Relaxed structures from a DFT study of C on Ga's site at the As core of the 30° Shockley partial in GaAs (F-43m)

They can include metastable forms and reference structures, such as a clean host or a free molecule. Learned potentials proposed many of the starting structures, and made any amorphous part.

The defect in the dipole's cell (As288CGa287, charge +1), relaxed in r2SCAN:
576
Lattice="21.4436 -19.6645 0.9696 20.3312 19.6645 -0.8532 0 0 16.0337" pbc="T T T"
As 12.502 9.393 -0.357
Ga 28.736 10.236 -0.289
As 17.16 6.055 -0.177
As 24.158 6.127 -0.151
Ga 26.466 6.942 -0.206
As 19.478 9.364 -0.162
As 26.438 9.396 -0.211
Ga 14.834 10.21 -0.231
Ga 21.8 10.192 -0.157
As 14.861 12.67 -0.204
Ga 24.12 13.474 -0.152
As 21.92 2.858 -0.069
Ga 17.261 3.584 -0.099
Ga 24.228 3.676 -0.097
Ga 19.494 6.901 -0.148
As 21.808 12.652 -0.123
Ga 17.193 13.485 -0.132
As 24.151 15.932 -0.078
Ga 22.037 0.409 0.045
As 17.259 15.941 -0.047
Ga 19.591 16.778 -0.021
As 13.225 -0.329 0.126
C 15.143 0.399 0.055
Ga 26.859 -2.857 0.237
Ga 13.059 -2.874 0.282
As 29.293 -6.935 0.402
As 31.644 -3.59 0.395
Ga 10.756 -6.28 0.465
Ga 31.625 -6.072 0.496
As 10.809 -3.854 0.467
As 8.414 -6.987 0.593
Ga 6.117 -2.902 0.715
As 6.206 -0.427 0.842
Ga 34.003 -2.811 0.861
Ga 3.95 0.446 0.959
As 41.235 -0.423 1.097
Ga 38.942 0.411 1.159
As 4.232 2.89 1.201
As 34.165 -0.369 1.279
Ga 6.588 3.695 1.265
As 6.638 6.151 1.367
Ga 34.491 3.743 1.504
As 34.527 6.186 1.534
Ga 8.981 6.936 1.557
Ga 11.333 10.246 1.618
As 11.421 2.821 1.682
As 32.192 2.99 1.674
As 13.715 6.06 1.695
Ga 29.911 6.993 1.67
As 29.894 9.435 1.692
As 9.672 -0.614 1.754
As 16.112 -0.289 1.827
Ga 13.76 3.582 1.8
Ga 27.683 3.677 1.849
As 27.624 6.133 1.79
Ga 16.02 6.929 1.807
As 16.004 9.386 1.783
As 22.967 9.391 1.842
Ga 18.329 10.205 1.838
Ga 25.278 10.205 1.802
As 25.274 12.658 1.832
As 18.453 2.872 1.93
As 25.383 2.856 1.912
Ga 20.769 3.682 1.926
As 20.683 6.127 1.865
Ga 22.999 6.941 1.852
As 18.345 12.662 1.873
Ga 20.665 13.485 1.891
As 23.209 -0.418 2.05
As 30.039 -0.412 1.954
Ga 18.511 0.437 1.989
Ga 25.515 0.404 2.011
As 20.72 15.942 1.974
Ga 23.037 16.776 1.954
Ga 16.364 -2.819 2.14
Ga 11.846 0.434 2.071
As 18.735 -16.789 2.207
Ga 21.045 -15.953 2.174
As 21.038 -3.68 2.193
Ga 23.353 -2.869 2.192
As 21.105 -13.496 2.251
Ga 16.498 -12.671 2.311
Ga 23.424 -12.679 2.261
As 16.501 -10.219 2.334
As 23.446 -10.222 2.29
Ga 18.807 -9.402 2.293
Ga 25.771 -9.409 2.333
As 25.764 -6.953 2.307
As 18.786 -6.946 2.277
Ga 21.099 -6.135 2.257
As 14.11 -3.704 2.311
As 28.049 -3.678 2.286
Ga 30.373 -2.825 2.321
Ga 14.155 -6.167 2.35
Ga 28.091 -6.133 2.379
Ga 9.583 -3.003 2.4
Ga 32.17 0.649 2.376
As 30.45 -10.255 2.484
Ga 11.877 -9.443 2.463
As 11.862 -6.996 2.493
As 32.797 -6.942 2.536
Ga 7.246 -6.194 2.611
As 7.274 -3.747 2.664
Ga 7.538 0.422 2.741
Ga 35.139 -6.154 2.757
As 35.195 -3.696 2.843
Ga 37.552 -2.892 2.936
As 2.859 -0.421 2.962
Ga 0.568 0.424 3.028
As 37.796 -0.438 3.145
Ga 35.511 0.363 3.244
As 7.804 2.835 3.258
As 35.62 2.853 3.459
Ga 10.167 3.597 3.614
As 10.167 6.075 3.593
Ga 33.38 6.987 3.558
As 12.506 9.376 3.639
Ga 31.085 3.843 3.688
As 31.052 6.259 3.678
Ga 12.508 6.892 3.683
Ga 28.739 10.221 3.717
As 28.841 2.858 3.842
As 17.196 6.132 3.833
Ga 26.467 6.946 3.799
As 19.496 9.396 3.845
As 26.434 9.398 3.796
Ga 14.831 10.211 3.775
As 14.852 12.674 3.804
As 14.931 2.875 3.871
As 21.916 2.857 3.94
Ga 17.263 3.685 3.91
Ga 24.223 3.67 3.911
As 24.159 6.123 3.854
Ga 19.52 6.944 3.863
Ga 21.814 10.213 3.851
As 21.824 12.669 3.883
Ga 17.184 13.485 3.88
Ga 24.139 13.49 3.854
As 24.194 15.95 3.926
As 19.687 -0.407 4.018
Ga 15.016 0.443 4.015
Ga 22.01 0.406 4.019
Ga 28.909 0.377 3.98
As 17.241 15.941 3.972
Ga 19.57 16.775 3.991
As 26.619 -0.422 4.059
As 22.19 -16.777 4.171
Ga 17.58 -15.965 4.23
Ga 24.518 -15.948 4.182
As 24.523 -3.687 4.222
As 17.543 -3.629 4.175
Ga 19.858 -2.855 4.174
As 12.726 -0.433 4.205
As 17.639 -13.504 4.298
As 24.584 -13.492 4.268
Ga 19.947 -12.678 4.264
Ga 26.915 -12.678 4.331
As 19.961 -10.219 4.294
Ga 15.349 -9.412 4.349
Ga 22.278 -9.405 4.29
As 15.324 -6.959 4.34
As 22.259 -6.949 4.273
Ga 17.612 -6.104 4.259
Ga 24.581 -6.141 4.296
Ga 12.937 -2.883 4.306
Ga 26.844 -2.866 4.254
As 13.05 -10.24 4.435
As 26.948 -10.218 4.352
As 29.297 -6.931 4.41
As 31.661 -3.588 4.4
Ga 29.283 -9.403 4.46
Ga 10.672 -6.144 4.487
Ga 31.632 -6.071 4.501
As 10.639 -3.663 4.499
As 8.387 -6.994 4.601
Ga 6.181 -2.896 4.716
As 6.438 -0.432 4.806
Ga 34.043 -2.849 4.854
Ga 4.104 0.42 4.93
Ga 32.254 0.644 4.862
As 41.167 -0.423 5.121
Ga 38.876 0.414 5.199
As 4.254 2.877 5.2
As 34.381 -0.434 5.274
Ga 6.597 3.684 5.26
As 6.649 6.144 5.363
Ga 34.513 3.749 5.483
As 34.535 6.191 5.542
As 32.229 2.971 5.637
Ga 8.988 6.937 5.558
Ga 11.336 10.242 5.618
As 11.383 2.793 5.715
As 13.682 6.116 5.741
Ga 29.904 7 5.708
As 29.89 9.438 5.712
Ga 13.714 3.661 5.838
Ga 27.67 3.679 5.828
As 27.617 6.135 5.798
Ga 16.014 6.941 5.821
As 16.003 9.396 5.793
Ga 18.331 10.211 5.847
Ga 25.274 10.197 5.812
As 25.261 12.647 5.847
As 30.236 -0.355 5.95
As 18.439 2.863 5.925
As 25.371 2.854 5.922
Ga 20.751 3.679 5.933
As 20.685 6.128 5.872
Ga 22.999 6.937 5.859
As 22.964 9.388 5.851
As 18.349 12.665 5.878
Ga 20.67 13.488 5.895
Ga 23.041 16.784 5.947
As 16.285 -0.408 6.01
Ga 18.576 0.415 6.033
Ga 25.456 0.4 6.04
As 20.726 15.945 5.972
As 23.152 -0.417 6.06
As 18.721 -16.786 6.219
Ga 21.034 -15.949 6.186
As 21.018 -3.673 6.198
Ga 16.401 -2.856 6.199
Ga 23.334 -2.865 6.2
As 21.099 -13.491 6.263
Ga 16.503 -12.665 6.317
Ga 23.419 -12.669 6.271
As 16.501 -10.213 6.346
As 23.446 -10.213 6.299
Ga 18.802 -9.383 6.296
Ga 25.773 -9.4 6.344
As 18.769 -6.921 6.276
As 25.769 -6.941 6.317
Ga 14.156 -6.162 6.345
Ga 21.086 -6.127 6.266
As 14.117 -3.707 6.284
As 28.069 -3.657 6.291
Ga 30.4 -2.789 6.32
Ga 11.615 0.396 6.279
Ga 11.876 -9.449 6.439
As 11.864 -7.006 6.434
Ga 28.101 -6.119 6.386
As 30.453 -10.256 6.489
As 32.797 -6.944 6.543
Ga 7.23 -6.215 6.63
Ga 9.522 -3.008 6.622
As 7.227 -3.773 6.712
Ga 35.136 -6.152 6.776
As 35.181 -3.693 6.878
As 2.883 -0.413 6.908
Ga 7.351 0.44 6.943
Ga 37.533 -2.88 6.957
Ga 0.59 0.424 6.987
As 37.716 -0.42 7.199
As 9.514 -0.614 7.254
Ga 35.417 0.44 7.333
As 7.757 2.859 7.287
As 35.604 2.899 7.479
Ga 10.139 3.614 7.627
As 10.155 6.089 7.606
Ga 33.372 6.989 7.565
Ga 31.085 3.721 7.674
As 31.069 6.175 7.676
Ga 12.487 6.94 7.712
As 12.499 9.408 7.659
Ga 28.724 10.22 7.728
As 28.811 2.88 7.839
As 17.2 6.138 7.839
Ga 26.46 6.933 7.811
As 26.428 9.385 7.806
Ga 14.835 10.217 7.787
As 14.862 12.675 7.812
Ga 28.982 0.434 7.912
As 14.951 2.858 7.861
As 21.909 2.854 7.949
Ga 17.263 3.692 7.906
Ga 24.216 3.671 7.921
As 24.152 6.122 7.866
Ga 19.522 6.948 7.869
As 19.494 9.398 7.855
Ga 21.811 10.209 7.86
As 21.811 12.663 7.894
Ga 17.194 13.489 7.886
Ga 24.12 13.479 7.865
As 24.142 15.933 7.939
As 26.671 -0.409 8.033
As 17.26 15.944 7.97
Ga 19.592 16.78 7.997
As 19.699 -0.408 8.083
Ga 15.202 0.422 8.067
Ga 22.006 0.402 8.062
As 22.196 -16.779 8.17
Ga 17.582 -15.958 8.245
Ga 24.522 -15.949 8.179
As 17.546 -3.665 8.227
As 24.522 -3.675 8.226
Ga 19.853 -2.858 8.195
As 12.965 -0.458 8.155
As 17.638 -13.498 8.309
As 24.588 -13.494 8.266
Ga 19.944 -12.665 8.275
Ga 26.921 -12.688 8.331
As 19.957 -10.201 8.302
Ga 22.276 -9.396 8.3
As 15.308 -6.957 8.35
As 22.257 -6.939 8.28
Ga 17.608 -6.122 8.29
Ga 24.581 -6.13 8.302
Ga 12.981 -2.92 8.301
Ga 26.848 -2.856 8.253
As 13.027 -10.224 8.444
As 26.951 -10.225 8.356
Ga 15.334 -9.411 8.359
As 29.294 -6.935 8.418
As 31.646 -3.594 8.412
Ga 29.285 -9.407 8.467
Ga 10.727 -6.31 8.482
Ga 31.628 -6.078 8.512
As 10.756 -3.899 8.487
As 8.392 -7.01 8.609
Ga 6.102 -2.899 8.733
Ga 34.004 -2.813 8.878
As 6.144 -0.424 8.872
Ga 3.907 0.447 8.98
As 41.237 -0.421 9.115
Ga 38.943 0.41 9.176
As 4.22 2.89 9.218
As 34.168 -0.37 9.295
Ga 6.577 3.695 9.281
As 6.636 6.151 9.385
Ga 34.492 3.743 9.521
As 34.527 6.187 9.551
Ga 8.979 6.937 9.573
Ga 11.334 10.243 9.644
As 11.425 2.815 9.693
As 32.192 2.99 9.69
As 13.694 6.133 9.742
Ga 29.909 6.99 9.687
As 29.891 9.431 9.709
As 9.583 -0.622 9.776
Ga 13.735 3.683 9.813
As 27.621 6.13 9.807
Ga 16.022 6.951 9.827
As 16.006 9.403 9.805
Ga 25.275 10.201 9.82
As 25.267 12.652 9.85
As 18.431 2.861 9.932
As 25.377 2.854 9.928
Ga 20.745 3.677 9.939
Ga 27.678 3.673 9.866
As 20.682 6.127 9.881
Ga 22.997 6.938 9.871
As 22.965 9.39 9.86
Ga 18.332 10.216 9.857
As 18.347 12.671 9.893
Ga 20.667 13.489 9.91
As 30.038 -0.413 9.967
Ga 25.492 0.401 10.033
As 20.72 15.945 9.994
Ga 23.036 16.778 9.975
As 23.178 -0.414 10.081
Ga 11.757 0.405 10.08
Ga 18.558 0.415 10.097
As 18.734 -16.788 10.224
Ga 21.043 -15.952 10.189
As 21.021 -3.67 10.215
Ga 16.398 -2.851 10.241
Ga 23.339 -2.863 10.213
As 16.26 -0.402 10.18
As 21.104 -13.494 10.264
Ga 16.498 -12.668 10.328
Ga 23.424 -12.677 10.276
As 23.445 -10.22 10.304
Ga 18.8 -9.381 10.314
Ga 25.771 -9.408 10.347
As 25.761 -6.951 10.321
As 18.768 -6.917 10.306
Ga 21.087 -6.125 10.279
As 14.114 -3.705 10.317
As 28.046 -3.677 10.299
Ga 30.372 -2.826 10.335
As 16.499 -10.215 10.35
Ga 14.15 -6.161 10.365
Ga 28.09 -6.133 10.394
Ga 9.555 -3.012 10.416
Ga 32.169 0.648 10.389
As 30.451 -10.255 10.503
Ga 11.875 -9.447 10.48
As 11.86 -7.003 10.507
As 32.799 -6.944 10.558
Ga 7.236 -6.203 10.628
As 7.254 -3.757 10.682
Ga 35.141 -6.155 10.777
Ga 7.498 0.416 10.758
As 35.196 -3.697 10.861
Ga 37.554 -2.892 10.955
As 2.849 -0.421 10.995
Ga 0.561 0.424 11.054
As 37.799 -0.438 11.164
Ga 35.513 0.362 11.261
As 7.792 2.83 11.271
As 35.62 2.853 11.476
Ga 10.156 3.598 11.606
As 10.163 6.075 11.613
Ga 33.381 6.986 11.576
Ga 31.086 3.842 11.705
As 31.052 6.258 11.695
Ga 12.502 6.898 11.736
As 12.504 9.38 11.681
Ga 28.738 10.219 11.733
As 17.193 6.129 11.848
Ga 26.466 6.945 11.817
As 26.433 9.397 11.814
Ga 14.831 10.211 11.801
As 14.852 12.674 11.827
As 14.932 2.86 11.861
As 28.842 2.857 11.857
Ga 17.258 3.681 11.913
Ga 24.22 3.669 11.927
As 24.158 6.123 11.873
Ga 19.517 6.942 11.877
As 19.495 9.395 11.863
Ga 21.814 10.212 11.868
As 21.825 12.669 11.902
Ga 17.184 13.484 11.901
Ga 24.139 13.489 11.873
As 24.196 15.949 11.946
Ga 28.909 0.376 11.992
As 21.912 2.855 11.952
As 17.242 15.941 11.992
Ga 19.571 16.775 12.012
As 19.686 -0.406 12.13
As 26.619 -0.423 12.071
Ga 22.01 0.407 12.085
As 22.187 -16.777 12.188
Ga 17.581 -15.965 12.246
Ga 24.514 -15.947 12.2
As 24.523 -3.688 12.235
Ga 19.86 -2.853 12.214
As 12.725 -0.442 12.2
Ga 15.019 0.436 12.177
As 17.64 -13.504 12.314
As 24.583 -13.492 12.284
Ga 19.947 -12.678 12.278
Ga 26.913 -12.678 12.347
As 19.961 -10.218 12.306
Ga 22.278 -9.405 12.306
As 22.259 -6.949 12.286
Ga 17.608 -6.097 12.32
Ga 24.581 -6.141 12.311
As 17.541 -3.619 12.277
Ga 12.936 -2.892 12.304
Ga 26.844 -2.866 12.269
As 26.948 -10.217 12.367
Ga 15.349 -9.412 12.367
As 15.322 -6.959 12.356
As 29.297 -6.931 12.425
As 31.661 -3.588 12.416
As 13.05 -10.241 12.453
Ga 29.283 -9.403 12.477
Ga 10.671 -6.149 12.496
Ga 31.631 -6.07 12.519
As 10.639 -3.667 12.505
As 8.386 -6.995 12.617
Ga 6.184 -2.898 12.738
As 6.447 -0.435 12.839
Ga 34.044 -2.849 12.871
Ga 32.255 0.643 12.874
Ga 4.112 0.419 12.959
As 41.167 -0.424 13.148
Ga 38.875 0.414 13.221
As 4.254 2.877 13.217
As 34.381 -0.435 13.291
Ga 6.597 3.685 13.273
As 6.646 6.145 13.381
Ga 34.513 3.747 13.5
As 34.535 6.189 13.559
Ga 8.983 6.936 13.575
Ga 11.332 10.249 13.646
As 11.376 2.795 13.721
As 32.23 2.969 13.653
Ga 29.905 7.001 13.725
As 29.891 9.44 13.729
Ga 13.727 3.562 13.849
Ga 27.674 3.68 13.844
As 13.697 6.05 13.787
As 27.619 6.137 13.815
Ga 16.01 6.916 13.841
As 16 9.377 13.815
Ga 25.277 10.201 13.83
As 18.446 2.866 13.932
As 25.376 2.855 13.936
Ga 20.763 3.677 13.947
As 20.682 6.123 13.888
Ga 22.998 6.937 13.877
As 22.965 9.388 13.868
Ga 18.327 10.199 13.866
As 18.348 12.657 13.898
As 25.269 12.652 13.865
Ga 20.668 13.484 13.914
As 30.239 -0.355 13.962
As 20.728 15.942 13.991
Ga 23.045 16.782 13.967
As 23.184 -0.422 14.09
Ga 18.519 0.434 14.139
Ga 25.478 0.402 14.062
As 18.72 -16.786 14.237
Ga 21.034 -15.951 14.203
As 21.035 -3.683 14.22
Ga 23.348 -2.872 14.222
As 21.1 -13.494 14.277
Ga 16.504 -12.669 14.334
Ga 23.419 -12.671 14.287
As 23.447 -10.215 14.314
Ga 18.807 -9.4 14.316
As 18.782 -6.943 14.303
As 25.772 -6.944 14.331
Ga 21.096 -6.136 14.287
As 14.11 -3.717 14.291
As 28.072 -3.658 14.305
Ga 16.365 -2.822 14.3
Ga 30.402 -2.788 14.335
Ga 11.718 0.426 14.28
As 16.502 -10.217 14.363
Ga 25.774 -9.402 14.359
As 11.864 -7.006 14.448
Ga 14.157 -6.176 14.361
Ga 28.103 -6.119 14.401
As 16.125 -0.306 14.369
As 30.451 -10.256 14.508
Ga 11.877 -9.45 14.456
As 32.794 -6.94 14.565
Ga 7.241 -6.206 14.648
Ga 9.552 -3 14.633
As 7.251 -3.763 14.73
Ga 35.134 -6.151 14.796
As 35.18 -3.692 14.896
As 2.895 -0.415 14.934
Ga 7.429 0.442 14.95
Ga 37.532 -2.881 14.975
Ga 0.598 0.423 15.011
As 37.713 -0.42 15.218
As 9.627 -0.605 15.275
As 7.77 2.865 15.299
Ga 35.415 0.44 15.35
As 35.603 2.898 15.497
Ga 10.146 3.62 15.641
As 10.158 6.091 15.623
Ga 33.373 6.989 15.582
Ga 31.088 3.722 15.691
As 31.071 6.176 15.693
Ga 12.497 6.919 15.73
Ga 28.997 0.436 15.928
As 14.986 2.509 15.92
As 28.814 2.881 15.856
As 19.734 -0.416 16.096
As 26.692 -0.41 16.05
As 22.199 -16.779 16.188
Ga 24.526 -15.951 16.197
As 17.567 -3.691 16.244
As 24.537 -3.682 16.243
Ga 19.871 -2.869 16.212
Ga 17.581 -15.96 16.263
As 17.639 -13.501 16.326
As 24.587 -13.495 16.284
Ga 19.947 -12.676 16.291
Ga 26.92 -12.689 16.349
As 19.965 -10.218 16.317
Ga 22.281 -9.405 16.316
As 22.268 -6.949 16.296
Ga 17.616 -6.151 16.309
Ga 24.59 -6.137 16.319
As 26.95 -10.226 16.374
Ga 15.336 -9.417 16.376
As 15.309 -6.962 16.368
As 13.028 -10.224 16.461
Ga 29.282 -9.407 16.485
